Relaxed structures from a DFT study of interstitial O in amorphous In-Ga-Zn oxide (In:Ga:Zn = 2:1:3)

They can include metastable forms and reference structures, such as a clean host or a free molecule. Learned potentials proposed many of the starting structures, and made any amorphous part.

A periodic cell (Ga12In24O91Zn36), relaxed in r2SCAN:
163
Lattice="12.5641 0 0 0 12.5641 0 0 0 12.5641" pbc="T T T"
In 8.28 4.862 0.006
In 9.732 1.521 0.066
O 8.556 10.213 0.107
Zn 5.456 7.062 0.154
O 2.744 2.002 0.276
Zn 3.948 9.774 0.296
O 3.512 4.783 0.548
O 6.36 5.411 0.543
O 10.363 5.567 0.481
O 0.842 6.913 0.464
In 0.288 8.902 0.714
O 0.619 0.312 0.844
O 5.731 2.193 0.771
O 3.915 11.885 0.766
Ga 0.875 2.139 0.9
Zn 2.619 6.396 0.898
O 3.858 7.924 0.937
O 8.633 3.117 1.099
Zn 1.96 11.596 1.139
O 11.483 2.495 1.194
O 6.93 8.122 1.225
Ga 11.578 12.271 1.48
In 5.139 4.086 1.601
Zn 6.261 9.816 1.714
O 11.637 10.407 1.652
O 6.847 11.676 1.713
O 9.78 0.172 1.787
Zn 8.719 11.113 1.886
Zn 6.554 1.013 2.021
Ga 10.407 6.107 2.235
O 11.249 7.797 2.302
O 8.689 5.654 2.563
O 1.497 8.774 2.681
O 4.633 9.923 2.735
Zn 4.192 11.887 2.702
O 1.155 2.665 2.822
Zn 11.809 3.348 2.904
Ga 8.21 3.501 2.863
O 2.344 6.074 2.905
In 7.066 6.836 2.914
O 5.07 6.407 3.049
O 11.772 5.255 3.14
In 3.643 7.921 3.074
Ga 10.858 9.437 3.07
O 2.249 11.793 3.089
O 6.557 4.153 3.188
In 0.499 6.926 3.154
O 7.925 1.618 3.281
O 9.112 9.877 3.327
O 11.869 0.245 3.445
Zn 2.213 4.224 3.43
Zn 9.92 1.062 3.534
O 5.3 0.582 3.626
O 4.046 3.537 3.56
In 1.185 0.815 4.183
O 10.502 2.823 4.335
In 1.566 10.09 4.304
O 9.334 3.73 4.388
Zn 5.262 4.965 4.387
Ga 4.612 2.053 4.518
O 11.868 9.99 4.526
In 7.291 0.207 4.744
O 7 7.966 4.731
Zn 5.001 10.134 4.652
O 6.831 10.702 4.832
O 9.815 7.895 5.045
O 3.365 8.941 4.953
Ga 8.309 9.297 4.957
Zn 11.2 11.78 5.083
O 9.388 12.544 5.057
O 0.278 7.408 5.177
O 2.998 1.516 5.31
O 1.626 4.844 5.43
O 6.111 2.3 5.614
O 1.322 11.643 5.618
O 7.83 5.424 5.753
O 0.251 2.167 5.904
Zn 11.452 8.593 5.891
Ga 0.166 5.828 6.038
O 4.957 5.752 6.023
Ga 9.38 6.393 6.012
Zn 1.957 2.993 6.198
In 7.856 3.445 6.235
Zn 11.183 3.224 6.339
O 10.938 5.337 6.408
O 4.492 11.079 6.391
Zn 3.185 5.575 6.565
Zn 3.079 12.466 6.634
In 6.505 6.961 6.681
O 8.532 10.003 6.701
O 7.402 0.13 6.87
O 11.348 12.286 6.977
Zn 9.457 0.46 7.083
O 9.549 2.544 7.075
In 6.594 10.759 7.113
In 3.721 9.219 7.164
O 1.648 9.262 7.341
Zn 6.143 1.404 7.444
O 8.55 7.31 7.457
Zn 0.001 1.188 7.577
O 2.955 3.873 7.595
O 5.754 8.783 7.574
In 0.334 10.933 7.552
O 11.461 9.292 7.653
O 0.513 6.211 7.85
O 3.235 7.085 7.922
O 1.674 0.055 7.968
O 4.427 0.82 8.021
O 7.049 2.937 8.202
Ga 1.488 7.695 8.283
In 9.411 9.192 8.39
O 12.171 3.684 8.477
O 6.24 6.017 8.744
Zn 1.42 4.31 8.822
In 11.151 5.562 8.79
In 3.962 2.563 8.951
O 9.187 4.854 8.994
O 9.317 0.742 9.109
O 6.411 11.269 9.244
In 9.055 2.788 9.316
O 3.813 10.055 9.263
O 12.26 1.068 9.516
Zn 6.473 4.243 9.499
In 8.177 6.657 9.465
O 10.417 7.52 9.456
Zn 4.562 12.039 9.496
In 4.205 6.141 9.613
O 0.162 10.774 9.717
Zn 1.541 0.645 9.828
Zn 11.841 8.969 9.816
O 9.719 10.738 9.838
Zn 8.131 12 9.824
O 2.132 2.547 9.883
In 5.724 9.25 9.944
O 1.179 8.18 10.031
O 7.743 8.692 9.954
Zn 11.01 12.28 9.988
O 4.626 4.097 10.169
Zn 12.153 2.796 10.304
O 2.261 5.434 10.251
In 2.046 10.216 10.401
O 2.907 12.212 10.73
O 5.015 1.254 10.818
O 11.82 5.57 10.782
O 4.922 7.543 10.892
O 7.487 3.418 10.974
O 10.319 2.893 11.107
Zn 0.895 6.516 11.134
O 8.53 6.671 11.541
Zn 10.569 6.963 11.541
In 2.712 3.732 11.559
O 7.775 0.591 11.684
Ga 6.519 1.991 11.666
O 11.336 8.797 11.787
Zn 10.249 10.452 11.8
O 0.638 3.378 12.021
O 5.66 10.101 11.951
O 10.844 12.322 12.026
Ga 3.747 0.676 12.102
Zn 7.952 8.489 12.052
Zn 6.992 11.463 12.268
Zn 11.466 4.181 12.37
O 1.936 10.012 12.502

A periodic cell (Ga12In24O91Zn36), relaxed in HSE06:
163
Lattice="12.5641 0 0 0 12.5641 0 0 0 12.5641" pbc="T T T"
In 8.267 4.87 0.019
In 9.739 1.523 0.067
O 8.563 10.202 0.11
Zn 5.453 7.064 0.167
O 2.731 1.992 0.26
Zn 3.928 9.766 0.279
O 6.337 5.388 0.502
O 10.347 5.562 0.481
O 0.859 6.932 0.459
O 3.495 4.756 0.57
In 0.291 8.902 0.711
O 0.607 0.314 0.846
O 5.746 2.187 0.772
O 3.903 11.889 0.76
Ga 0.864 2.137 0.897
Zn 2.624 6.39 0.921
O 3.855 7.926 0.951
O 8.637 3.121 1.095
Zn 1.953 11.605 1.131
O 11.478 2.493 1.189
O 6.926 8.116 1.227
Ga 11.576 12.269 1.488
In 5.147 4.069 1.578
Zn 6.236 9.81 1.697
O 11.646 10.406 1.651
O 6.856 11.661 1.717
O 9.785 0.17 1.783
Zn 8.728 11.101 1.888
Zn 6.54 0.992 2.027
Ga 10.402 6.112 2.227
O 11.254 7.797 2.311
O 8.679 5.692 2.552
O 1.491 8.776 2.689
Zn 4.181 11.886 2.695
O 1.152 2.664 2.817
O 4.633 9.927 2.752
Zn 11.81 3.358 2.892
Ga 8.187 3.474 2.853
O 2.339 6.09 2.919
In 7.078 6.869 2.932
O 11.777 5.266 3.114
O 5.088 6.452 3.063
In 3.638 7.933 3.079
Ga 10.871 9.438 3.07
O 2.239 11.8 3.086
O 6.552 4.157 3.159
In 0.497 6.934 3.165
O 7.911 1.599 3.285
O 9.129 9.875 3.342
O 11.874 0.246 3.448
Zn 2.223 4.226 3.419
Zn 9.918 1.057 3.535
O 5.295 0.575 3.638
O 4.053 3.537 3.556
In 1.184 0.814 4.177
O 10.473 2.841 4.307
In 1.572 10.101 4.293
O 9.322 3.714 4.357
Zn 5.256 4.982 4.363
Ga 4.616 2.056 4.514
O 11.879 9.987 4.522
In 7.299 0.186 4.742
O 7.024 7.963 4.75
Zn 5.009 10.123 4.666
O 6.839 10.696 4.847
O 3.355 8.95 4.953
Ga 8.324 9.293 4.975
O 9.819 7.898 5.076
Zn 11.208 11.779 5.083
O 9.389 12.542 5.055
O 0.275 7.396 5.179
O 2.993 1.522 5.297
O 1.628 4.85 5.437
O 6.107 2.327 5.61
O 1.318 11.642 5.607
O 7.841 5.42 5.778
O 0.237 2.174 5.907
Zn 11.466 8.597 5.892
O 4.973 5.749 6.02
Ga 9.382 6.395 6.03
Ga 0.175 5.83 6.053
Zn 1.947 2.998 6.184
In 7.85 3.451 6.24
Zn 11.167 3.236 6.313
O 10.945 5.34 6.408
O 4.493 11.072 6.405
Zn 3.207 5.563 6.58
Zn 3.081 12.471 6.625
In 6.508 6.955 6.691
O 8.524 9.994 6.723
O 7.385 0.122 6.853
O 11.352 12.268 6.977
Zn 9.457 0.469 7.074
O 9.541 2.553 7.059
In 6.594 10.751 7.117
In 3.724 9.224 7.172
Zn 6.145 1.414 7.427
O 1.664 9.262 7.356
O 8.543 7.307 7.47
Zn 0.002 1.168 7.562
O 2.941 3.864 7.598
O 5.745 8.779 7.56
In 0.341 10.926 7.553
O 11.464 9.296 7.658
O 0.511 6.225 7.858
O 3.242 7.074 7.94
O 1.676 0.044 7.955
O 4.432 0.845 8.03
O 7.059 2.939 8.197
Ga 1.503 7.694 8.29
In 9.417 9.186 8.394
O 12.179 3.709 8.503
Zn 1.427 4.326 8.835
In 11.155 5.563 8.806
O 6.248 6.018 8.759
In 3.943 2.57 8.952
O 9.198 4.856 9.01
O 9.309 0.758 9.096
O 6.413 11.259 9.238
In 9.049 2.796 9.315
O 3.82 10.046 9.276
O 10.416 7.521 9.45
O 12.262 1.065 9.503
Zn 6.471 4.233 9.499
In 8.18 6.657 9.467
Zn 4.57 12.045 9.493
In 4.217 6.142 9.627
O 0.183 10.773 9.707
Zn 1.543 0.643 9.81
Zn 11.85 8.972 9.815
O 9.72 10.736 9.829
Zn 8.137 12.005 9.817
O 2.135 2.547 9.897
O 1.186 8.186 10.027
O 7.733 8.685 9.956
In 5.725 9.25 9.952
Zn 10.998 12.297 9.986
O 4.619 4.096 10.149
Zn 12.152 2.786 10.297
O 2.278 5.435 10.272
In 2.049 10.216 10.393
O 2.906 12.207 10.72
O 5.019 1.246 10.831
O 11.821 5.586 10.788
O 4.925 7.545 10.892
O 7.487 3.408 10.974
O 10.317 2.876 11.1
Zn 0.9 6.525 11.132
O 8.528 6.663 11.536
Zn 10.564 6.964 11.539
In 2.696 3.73 11.569
O 7.776 0.581 11.678
Ga 6.525 1.981 11.667
O 11.345 8.8 11.787
Zn 10.247 10.455 11.793
O 0.631 3.376 12.024
O 5.659 10.094 11.961
O 10.834 12.329 12.022
Ga 3.738 0.672 12.09
Zn 7.945 8.483 12.051
Zn 7.003 11.453 12.281
Zn 11.449 4.179 12.355
O 1.928 10.014 12.489

A periodic cell (Ga12In24O91Zn36, charge -1, net moment 1 μB), relaxed in r2SCAN:
163
Lattice="12.5641 0 0 0 12.5641 0 0 0 12.5641" pbc="T T T"
O 2.701 1.977 0.082
In 9.791 1.573 0.151
Ga 0.769 1.854 0.176
Zn 5.499 7.06 0.209
O 8.545 10.228 0.187
O 3.725 4.877 0.37
O 10.297 5.556 0.512
O 0.884 6.932 0.45
Zn 4.155 9.78 0.5
O 6.587 5.541 0.741
O 5.764 2.287 0.811
Zn 2.65 6.359 0.848
In 0.296 8.904 0.764
O 3.956 11.904 0.817
O 11.668 2.505 0.981
O 3.908 7.899 0.965
O 0.705 0.286 1.182
O 8.674 3.125 1.182
Zn 2.014 11.509 1.225
O 6.981 8.197 1.504
Ga 11.596 12.257 1.629
In 5.207 4.207 1.683
O 11.586 10.384 1.73
O 9.801 0.278 1.898
Zn 8.855 11.167 1.898
O 6.948 11.782 2.013
Zn 6.604 1.257 2.139
Ga 10.53 6.026 2.268
O 11.281 7.759 2.317
Zn 6.592 9.795 2.517
O 1.491 8.778 2.707
O 4.637 9.911 2.721
Zn 4.252 11.92 2.725
Zn 11.911 3.234 2.795
O 2.397 6.059 2.844
In 7.125 6.555 2.896
Ga 8.485 3.593 3.007
O 11.979 5.194 3.008
O 8.973 5.575 3.049
O 5.077 6.245 3.034
In 3.722 7.82 3.104
Ga 10.844 9.356 3.129
O 1.135 2.68 3.236
O 6.76 4.266 3.224
In 0.572 6.918 3.192
O 2.326 11.7 3.187
O 9.091 9.838 3.346
O 4.037 3.495 3.387
Zn 2.212 4.228 3.407
O 11.831 0.225 3.545
O 7.835 1.774 3.543
Zn 9.914 1.186 3.648
O 5.264 0.636 3.717
O 10.177 3.108 3.849
In 1.208 0.768 4.096
In 1.53 10.035 4.388
Ga 4.436 2.076 4.536
Zn 5.312 4.792 4.527
In 7.281 12.498 4.471
O 11.842 9.962 4.574
O 6.718 10.454 4.61
O 7.123 7.765 4.714
Zn 4.745 10.2 4.677
O 3.3 8.852 4.969
Ga 8.341 9.146 4.983
O 9.33 12.456 4.973
O 9.857 7.881 5.1
Zn 11.15 11.736 5.089
O 0.242 7.44 5.192
O 2.852 1.538 5.371
O 1.555 4.972 5.372
O 5.499 3.037 5.654
O 1.284 11.64 5.679
Zn 10.749 3.301 5.762
O 12.47 2.364 5.918
O 7.832 5.23 5.853
O 4.849 6.031 5.887
Ga 0.077 5.842 6.036
Ga 9.309 6.332 5.979
Zn 11.454 8.597 5.986
Zn 1.676 3.078 6.057
O 10.87 5.284 6.322
In 7.401 3.28 6.376
O 4.375 11.065 6.391
O 7.102 0.182 6.531
Zn 3.124 5.675 6.463
Zn 2.999 0.014 6.744
In 6.503 6.939 6.674
O 8.455 10.047 6.655
O 9.295 2.543 6.871
Zn 9.228 0.437 6.952
In 6.496 10.763 7.034
O 11.15 12.258 6.965
In 3.681 9.185 7.207
O 2.853 3.964 7.39
O 8.538 7.317 7.415
O 1.59 9.323 7.371
Zn 12.209 1.324 7.485
O 5.74 8.799 7.548
In 0.265 11.032 7.569
O 11.408 9.379 7.715
O 0.37 6.317 7.834
O 3.179 7.125 7.94
O 1.378 0.307 7.964
O 4.437 0.769 8.057
Zn 6.481 0.943 8.205
O 6.414 2.921 8.217
Ga 1.432 7.731 8.294
In 9.36 9.322 8.409
In 4.221 2.801 8.455
O 12.253 3.785 8.715
O 6.301 6.025 8.724
O 8.378 0.915 8.846
Zn 1.534 4.287 8.847
In 11.142 5.595 8.859
O 11.163 1.373 9.13
O 9.176 4.809 9.054
O 6.443 11.361 9.146
In 9.355 2.709 9.248
O 3.815 10.003 9.286
O 10.353 7.576 9.447
In 8.201 6.744 9.455
Zn 4.563 12.039 9.546
Zn 6.583 4.281 9.592
In 4.262 6.214 9.605
Zn 1.796 0.829 9.747
O 2.47 2.622 9.668
Zn 11.817 9.003 9.826
O 0.188 10.84 9.751
O 7.795 8.808 9.872
O 9.812 10.922 9.878
O 1.136 8.235 10.041
In 5.772 9.314 9.952
O 4.669 4.176 10.066
Zn 8.213 12.002 10.065
O 2.314 5.523 10.215
Zn 12.191 2.652 10.258
Zn 11.477 12.3 10.316
In 2.075 10.216 10.479
O 2.965 12.169 10.723
O 5.175 1.094 10.923
O 11.759 5.747 10.854
O 5.106 7.538 10.91
O 0.347 1.054 11.041
O 7.504 3.389 11.026
Zn 0.93 6.523 11.128
O 10.297 2.958 11.17
In 2.921 3.737 11.416
O 8.48 6.745 11.563
Zn 10.504 7.063 11.595
Ga 6.591 1.941 11.741
O 0.726 3.552 11.741
O 11.335 8.853 11.808
Zn 10.207 10.461 11.826
O 7.856 0.535 11.85
O 5.685 10.165 11.911
Ga 3.802 0.636 12.091
O 10.859 12.281 12.213
Zn 11.546 4.279 12.288
Zn 7.888 8.474 12.31
In 8.347 4.777 12.474
Zn 6.919 11.455 12.549
O 1.966 9.991 12.562

A periodic cell (Ga12In24O91Zn36, charge -1, net moment 1 μB), relaxed in HSE06:
163
Lattice="12.5641 0 0 0 12.5641 0 0 0 12.5641" pbc="T T T"
In 9.808 1.568 0.147
O 2.739 1.991 0.058
Zn 5.264 6.792 0.059
Ga 0.788 1.89 0.161
O 8.554 10.187 0.203
O 3.826 4.981 0.326
O 0.864 6.943 0.413
O 10.278 5.587 0.509
Zn 4.196 9.746 0.516
O 6.577 5.556 0.744
O 5.797 2.299 0.81
In 0.295 8.903 0.755
O 3.957 11.901 0.789
Zn 2.595 6.354 0.879
O 11.647 2.514 0.97
O 3.91 7.872 0.973
O 0.71 0.317 1.16
O 8.696 3.142 1.157
Zn 2.015 11.53 1.183
Ga 11.61 12.258 1.613
In 5.234 4.189 1.695
O 7.099 8.23 1.7
O 11.631 10.388 1.742
O 9.82 0.273 1.886
Zn 8.868 11.159 1.896
O 6.959 11.768 1.992
Zn 6.608 1.211 2.119
Ga 10.511 6.055 2.27
O 11.278 7.773 2.342
Zn 6.602 9.824 2.602
O 1.478 8.764 2.713
O 4.63 9.908 2.728
Zn 4.25 11.909 2.695
Zn 11.904 3.234 2.798
O 2.373 6.06 2.845
In 7.11 6.556 2.947
Ga 8.488 3.585 2.987
O 11.976 5.206 2.951
O 8.959 5.571 3.027
O 5.069 6.242 3.088
In 3.725 7.817 3.097
Ga 10.876 9.382 3.141
O 6.768 4.264 3.208
In 0.557 6.922 3.216
O 2.319 11.701 3.161
O 1.127 2.681 3.256
O 4.042 3.485 3.368
Zn 2.217 4.223 3.401
O 9.146 9.9 3.401
O 11.844 0.227 3.539
O 7.842 1.752 3.505
Zn 9.908 1.181 3.629
O 5.265 0.617 3.702
O 10.166 3.106 3.847
In 1.221 0.756 4.059
In 1.539 10.051 4.366
Ga 4.45 2.063 4.512
Zn 5.329 4.77 4.538
In 7.286 12.525 4.5
O 11.868 9.976 4.593
O 6.72 10.485 4.615
Zn 4.751 10.189 4.694
O 7.132 7.777 4.754
O 3.29 8.856 4.953
Ga 8.366 9.145 4.989
O 9.335 12.496 5.001
O 9.865 7.879 5.107
Zn 11.156 11.762 5.098
O 0.232 7.418 5.205
O 2.858 1.534 5.337
O 1.554 4.977 5.372
O 5.552 2.993 5.607
O 1.289 11.646 5.667
Zn 10.722 3.306 5.771
O 7.839 5.235 5.832
O 12.455 2.408 5.93
Zn 1.682 3.074 6.016
O 4.889 5.95 5.956
Ga 9.31 6.336 5.98
Zn 11.463 8.603 5.987
Ga 0.072 5.827 6.051
O 10.864 5.286 6.319
In 7.39 3.33 6.416
Zn 3.125 5.661 6.449
O 4.371 11.063 6.402
O 7.095 0.15 6.547
Zn 2.999 0.022 6.727
In 6.51 6.952 6.681
O 8.45 10.035 6.654
O 9.268 2.57 6.901
Zn 9.222 0.468 6.959
In 6.499 10.739 7.047
O 11.171 12.293 6.992
In 3.664 9.2 7.208
O 2.851 3.939 7.38
O 8.544 7.295 7.411
O 1.585 9.336 7.373
Zn 12.28 1.347 7.48
O 5.704 8.793 7.499
In 0.266 11.041 7.572
O 11.409 9.389 7.721
O 0.35 6.314 7.841
O 3.148 7.129 7.897
O 1.387 0.31 7.967
O 4.418 0.788 8.065
Zn 6.457 0.95 8.187
O 6.384 2.935 8.218
Ga 1.41 7.736 8.276
In 9.357 9.309 8.394
In 4.199 2.803 8.484
O 12.234 3.746 8.694
O 6.306 6.029 8.729
Zn 1.523 4.269 8.829
O 8.351 0.939 8.853
In 11.134 5.568 8.859
O 11.083 1.227 9.079
O 9.167 4.814 9.07
O 6.429 11.352 9.139
In 9.289 2.728 9.274
O 3.819 9.988 9.294
O 10.352 7.553 9.443
In 4.233 6.205 9.516
In 8.199 6.755 9.454
Zn 4.56 12.027 9.53
Zn 6.559 4.288 9.605
O 2.468 2.655 9.698
O 7.751 8.792 9.732
O 0.221 10.848 9.748
Zn 1.799 0.859 9.752
Zn 11.812 9.019 9.821
O 9.787 10.873 9.865
O 1.128 8.24 10.019
In 5.77 9.296 9.967
Zn 8.224 11.995 10.033
O 4.651 4.199 10.06
O 2.304 5.524 10.182
Zn 12.195 2.828 10.361
Zn 11.603 12.302 10.418
In 2.089 10.205 10.479
O 2.966 12.171 10.708
O 11.748 5.699 10.847
O 5.012 7.52 10.848
O 5.2 1.093 10.923
O 0.341 1.156 11.005
O 7.509 3.402 11.032
O 10.314 2.886 11.116
Zn 0.913 6.52 11.093
In 2.922 3.782 11.436
O 8.454 6.772 11.571
Zn 10.502 7.06 11.558
Ga 6.615 1.933 11.744
O 7.87 0.527 11.849
O 11.341 8.85 11.803
Zn 10.173 10.443 11.789
O 0.811 3.663 11.936
O 5.709 10.121 11.915
Ga 3.814 0.637 12.064
O 10.863 12.258 12.228
Zn 11.609 4.336 12.416
In 8.333 4.804 12.49
Zn 7.876 8.393 12.523
O 1.955 9.987 12.55
Zn 6.947 11.417 12.545

A periodic cell (Ga12In24O91Zn36, charge -2), relaxed in r2SCAN:
163
Lattice="12.5641 0 0 0 12.5641 0 0 0 12.5641" pbc="T T T"
O 2.813 1.978 0.104
Zn 5.3 6.769 0.063
In 9.805 1.581 0.155
Ga 0.838 1.969 0.249
O 8.573 10.191 0.189
O 3.912 5.032 0.309
O 0.874 6.959 0.443
O 10.329 5.563 0.515
Zn 4.201 9.733 0.5
O 6.645 5.543 0.749
O 5.795 2.273 0.79
In 0.301 8.926 0.754
O 3.982 11.865 0.775
Zn 2.6 6.317 0.864
O 3.92 7.863 0.949
O 11.622 2.481 0.996
O 0.74 0.344 1.198
O 8.661 3.123 1.185
Zn 2.024 11.542 1.187
Ga 11.621 12.288 1.599
In 5.267 4.175 1.688
O 7.111 8.238 1.655
O 11.635 10.408 1.739
O 9.808 0.264 1.888
Zn 8.877 11.144 1.887
O 6.967 11.774 1.998
Zn 6.634 1.226 2.108
Ga 10.527 6.042 2.272
O 11.287 7.775 2.319
Zn 6.605 9.815 2.573
O 1.51 8.77 2.708
O 4.636 9.902 2.716
Zn 4.255 11.909 2.687
Zn 11.894 3.247 2.781
O 2.392 6.037 2.839
In 7.129 6.55 2.902
Ga 8.494 3.591 3.007
O 11.972 5.205 3.024
O 8.985 5.571 3.069
O 5.08 6.237 3.066
In 3.73 7.817 3.081
Ga 10.884 9.378 3.131
O 1.114 2.672 3.223
O 6.77 4.265 3.236
In 0.575 6.923 3.189
O 2.331 11.702 3.167
O 4.031 3.481 3.343
Zn 2.197 4.206 3.399
O 9.151 9.892 3.394
O 11.829 0.216 3.538
O 7.833 1.769 3.527
Zn 9.913 1.175 3.635
O 5.259 0.623 3.689
O 10.173 3.098 3.852
In 1.2 0.764 4.087
In 1.55 10.048 4.382
Ga 4.426 2.063 4.502
Zn 5.299 4.786 4.527
In 7.278 12.503 4.471
O 11.883 9.959 4.587
O 6.714 10.453 4.599
O 7.147 7.756 4.739
Zn 4.736 10.211 4.674
O 3.304 8.847 4.961
Ga 8.367 9.137 4.98
O 9.316 12.476 4.982
O 9.882 7.877 5.1
Zn 11.125 11.725 5.069
O 0.256 7.426 5.192
O 2.843 1.548 5.352
O 1.543 4.944 5.373
O 5.503 3.019 5.605
O 1.326 11.655 5.688
Zn 10.736 3.281 5.768
O 7.828 5.221 5.841
O 12.449 2.34 5.939
O 4.847 5.988 5.925
Ga 0.064 5.825 6.029
Ga 9.309 6.321 5.954
Zn 11.479 8.592 5.995
Zn 1.65 3.055 6.093
O 10.86 5.264 6.295
In 7.385 3.275 6.361
Zn 3.1 5.654 6.45
O 4.368 11.066 6.391
O 7.073 0.16 6.523
O 8.455 10.038 6.643
Zn 2.962 0.024 6.739
In 6.509 6.931 6.669
O 9.267 2.529 6.867
O 11.147 12.228 6.929
Zn 9.236 0.429 6.977
In 6.493 10.74 7.032
In 3.665 9.187 7.195
O 2.835 3.95 7.41
O 8.558 7.292 7.404
O 1.577 9.353 7.369
Zn 12.13 1.336 7.534
O 5.716 8.779 7.517
In 0.248 11.062 7.577
O 11.418 9.364 7.732
O 0.324 6.35 7.815
O 3.132 7.128 7.897
O 1.346 0.347 7.992
O 4.395 0.776 8.047
Zn 6.422 0.951 8.165
O 6.366 2.939 8.187
Ga 1.391 7.753 8.274
In 9.353 9.295 8.392
In 4.193 2.799 8.504
O 12.253 3.794 8.688
O 6.299 6.019 8.705
O 8.274 0.914 8.84
Zn 1.519 4.261 8.888
In 11.133 5.58 8.858
O 11.017 1.317 9.125
O 9.16 4.789 9.052
O 6.41 11.319 9.137
In 9.305 2.675 9.26
O 3.806 9.992 9.287
In 4.233 6.196 9.518
In 8.203 6.729 9.454
O 10.353 7.549 9.461
Zn 4.538 12.015 9.506
Zn 6.58 4.279 9.574
O 2.472 2.664 9.742
Zn 1.741 0.889 9.785
O 7.763 8.771 9.781
Zn 11.799 9.033 9.826
O 0.175 10.885 9.77
O 9.767 10.87 9.853
O 1.119 8.253 10.027
In 5.767 9.287 9.953
Zn 8.202 11.975 10.021
O 4.676 4.192 10.082
Zn 12.009 2.691 10.232
O 2.308 5.53 10.206
Zn 11.56 12.415 10.364
In 2.064 10.229 10.472
O 2.947 12.186 10.695
O 5.206 1.061 10.885
O 11.783 5.708 10.851
O 5.03 7.51 10.854
O 7.498 3.373 11.001
O 0.368 1.269 11.105
Zn 0.936 6.535 11.123
O 10.243 3.04 11.209
In 2.944 3.783 11.488
O 8.483 6.751 11.571
Zn 10.521 7.054 11.583
Ga 6.61 1.912 11.716
O 7.876 0.516 11.845
O 11.338 8.857 11.802
Zn 10.194 10.471 11.771
O 5.748 10.088 11.929
Ga 3.83 0.617 12.056
O 10.882 12.276 12.209
O 0.976 3.814 12.327
Zn 11.672 4.311 12.351
In 8.404 4.753 12.439
Zn 7.857 8.41 12.445
Zn 6.961 11.418 12.533
O 1.968 10.002 12.553

A periodic cell (Ga12In24O91Zn36, charge -2), relaxed in HSE06:
163
Lattice="12.5641 0 0 0 12.5641 0 0 0 12.5641" pbc="T T T"
In 9.811 1.585 0.15
O 2.8 1.982 0.086
Zn 5.264 6.753 0.06
Ga 0.824 1.954 0.209
O 8.575 10.183 0.192
O 3.889 5.013 0.331
O 0.885 6.976 0.432
O 10.303 5.568 0.506
Zn 4.194 9.736 0.505
In 0.303 8.928 0.743
O 5.802 2.282 0.805
O 6.62 5.552 0.758
O 3.969 11.88 0.776
Zn 2.598 6.327 0.891
O 11.627 2.481 0.987
O 3.918 7.865 0.972
O 0.73 0.346 1.179
O 8.673 3.13 1.171
Zn 2.019 11.552 1.173
Ga 11.622 12.286 1.591
In 5.267 4.171 1.694
O 7.128 8.238 1.701
O 11.64 10.406 1.729
O 9.819 0.263 1.874
Zn 8.877 11.147 1.89
O 6.966 11.758 1.983
Zn 6.623 1.197 2.105
Ga 10.521 6.041 2.261
O 11.278 7.772 2.322
Zn 6.599 9.822 2.596
O 1.49 8.771 2.706
O 4.63 9.904 2.732
Zn 4.247 11.904 2.686
Zn 11.901 3.244 2.776
O 2.378 6.054 2.858
In 7.121 6.551 2.928
Ga 8.49 3.584 2.992
O 11.976 5.211 2.983
O 8.972 5.57 3.036
O 5.08 6.252 3.098
In 3.727 7.817 3.093
Ga 10.891 9.382 3.122
O 6.773 4.267 3.221
In 0.56 6.931 3.192
O 2.32 11.708 3.158
O 1.114 2.678 3.267
O 4.039 3.484 3.355
Zn 2.206 4.215 3.418
O 9.164 9.897 3.402
O 11.838 0.218 3.53
O 7.835 1.749 3.502
Zn 9.903 1.173 3.619
O 5.258 0.612 3.695
O 10.165 3.097 3.84
In 1.206 0.758 4.077
In 1.552 10.056 4.361
Ga 4.437 2.059 4.502
Zn 5.317 4.773 4.533
In 7.275 12.522 4.498
O 11.888 9.957 4.575
O 6.722 10.473 4.604
O 7.145 7.765 4.75
Zn 4.754 10.187 4.697
O 3.293 8.853 4.955
Ga 8.373 9.136 4.983
O 9.315 12.489 4.984
O 9.875 7.877 5.112
Zn 11.129 11.731 5.057
O 0.243 7.413 5.185
O 2.852 1.541 5.342
O 1.547 4.95 5.394
O 5.557 2.985 5.578
O 1.321 11.645 5.671
Zn 10.728 3.29 5.759
O 7.836 5.231 5.831
O 12.439 2.357 5.956
Ga 0.066 5.827 6.041
O 4.877 5.937 5.967
Ga 9.315 6.325 5.968
Zn 11.48 8.597 5.985
Zn 1.648 3.051 6.078
O 10.863 5.269 6.282
In 7.388 3.32 6.4
O 4.372 11.058 6.406
O 7.082 0.128 6.542
Zn 3.115 5.641 6.468
Zn 2.97 0.022 6.732
In 6.513 6.937 6.674
O 8.445 10.02 6.65
O 9.254 2.541 6.864
O 11.159 12.211 6.922
Zn 9.245 0.442 6.973
In 6.497 10.724 7.05
In 3.66 9.194 7.208
O 2.838 3.929 7.413
O 8.552 7.279 7.408
O 1.585 9.351 7.38
Zn 12.145 1.31 7.518
O 5.699 8.775 7.485
In 0.253 11.05 7.569
O 11.414 9.364 7.73
O 0.308 6.371 7.817
O 3.133 7.125 7.904
O 1.357 0.324 7.98
O 4.4 0.788 8.062
Zn 6.426 0.968 8.149
O 6.345 2.954 8.187
Ga 1.397 7.751 8.278
In 9.351 9.287 8.39
In 4.188 2.801 8.52
O 12.262 3.82 8.705
O 6.307 6.02 8.721
O 8.274 0.947 8.846
Zn 1.533 4.261 8.895
In 11.137 5.584 8.876
O 11.027 1.319 9.103
O 9.175 4.785 9.052
O 6.411 11.311 9.14
In 9.341 2.679 9.247
O 3.81 9.975 9.297
In 4.238 6.2 9.518
In 8.205 6.73 9.453
O 10.341 7.548 9.457
Zn 4.558 12.017 9.515
Zn 6.568 4.274 9.592
O 2.478 2.662 9.748
O 7.739 8.762 9.726
Zn 1.766 0.878 9.767
Zn 11.802 9.04 9.822
O 0.191 10.885 9.755
O 9.752 10.856 9.844
O 1.121 8.26 10.022
In 5.767 9.284 9.971
Zn 8.208 11.994 10.007
O 4.66 4.202 10.08
Zn 12.031 2.681 10.224
O 2.318 5.538 10.209
Zn 11.57 12.417 10.357
In 2.066 10.231 10.464
O 2.963 12.178 10.691
O 5.214 1.07 10.906
O 11.776 5.726 10.856
O 5.02 7.508 10.854
O 7.482 3.403 11.038
O 0.379 1.236 11.076
Zn 0.933 6.54 11.115
O 10.259 3.007 11.191
In 2.933 3.789 11.487
O 8.468 6.759 11.569
Zn 10.513 7.062 11.575
Ga 6.617 1.921 11.733
O 7.875 0.521 11.847
O 11.341 8.863 11.799
Zn 10.187 10.476 11.763
O 5.726 10.103 11.921
Ga 3.827 0.624 12.051
O 0.942 3.784 12.245
O 10.873 12.284 12.197
Zn 11.64 4.308 12.34
In 8.373 4.775 12.466
Zn 7.884 8.389 12.512
O 1.961 10.006 12.539
Zn 6.965 11.408 12.534
